Relaxed crystal structures

TaBeAl (P63/mmc), relaxed in r2SCAN:
{"group": "P6_3/mmc", "cell": {"a": 4, "c": 5.944}, "sites": [["Ta", "2a", 0, 0, 0], ["Be", "2c", "1/3", "2/3", 0.25], ["Al", "2d", "1/3", "2/3", 0.75]]}

TaBeB (I-4m2), relaxed in r2SCAN:
{"group": "I-4m2", "cell": {"a": 3.255, "c": 11.199}, "sites": [["Ta", "2a", 0, 0, 0], ["Ta", "2c", 0, 0.5, 0.25], ["B", "4e", 0, 0, 0.4208], ["Be", "4f", 0, 0.5, 0.6633]]}

TaBeB (I-4m2), relaxed in r2SCAN:
{"group": "I-4m2", "cell": {"a": 3.253, "c": 33.587}, "sites": [["Ta", "2b", 0, 0, 0.5], ["Ta", "4f", 0, 0.5, 0.5821], ["Ta", "4e", 0, 0, 0.1655], ["Ta", "2c", 0, 0.5, 0.25], ["B", "4e", 0, 0, 0.0262], ["Be", "4f", 0, 0.5, 0.0547], ["B", "4f", 0, 0.5, 0.11], ["Be", "4e", 0, 0, 0.6377], ["B", "4e", 0, 0, 0.6936], ["Be", "4f", 0, 0.5, 0.7207]]}

TaBeB (C2/m), relaxed in r2SCAN:
{"group": "C2/m", "cell": {"a": 11.663, "b": 3.254, "c": 6.506, "beta": 106.2}, "sites": [["Ta", "4i", 0.3768, 0, 0.0606], ["Ta", "4i", 0.373, 0, 0.5642], ["B", "4i", 0.0397, 0, 0.1387], ["Be", "4i", 0.2081, 0, 0.2273], ["Be", "4i", 0.0434, 0, 0.6519], ["B", "4i", 0.2091, 0, 0.7303]]}
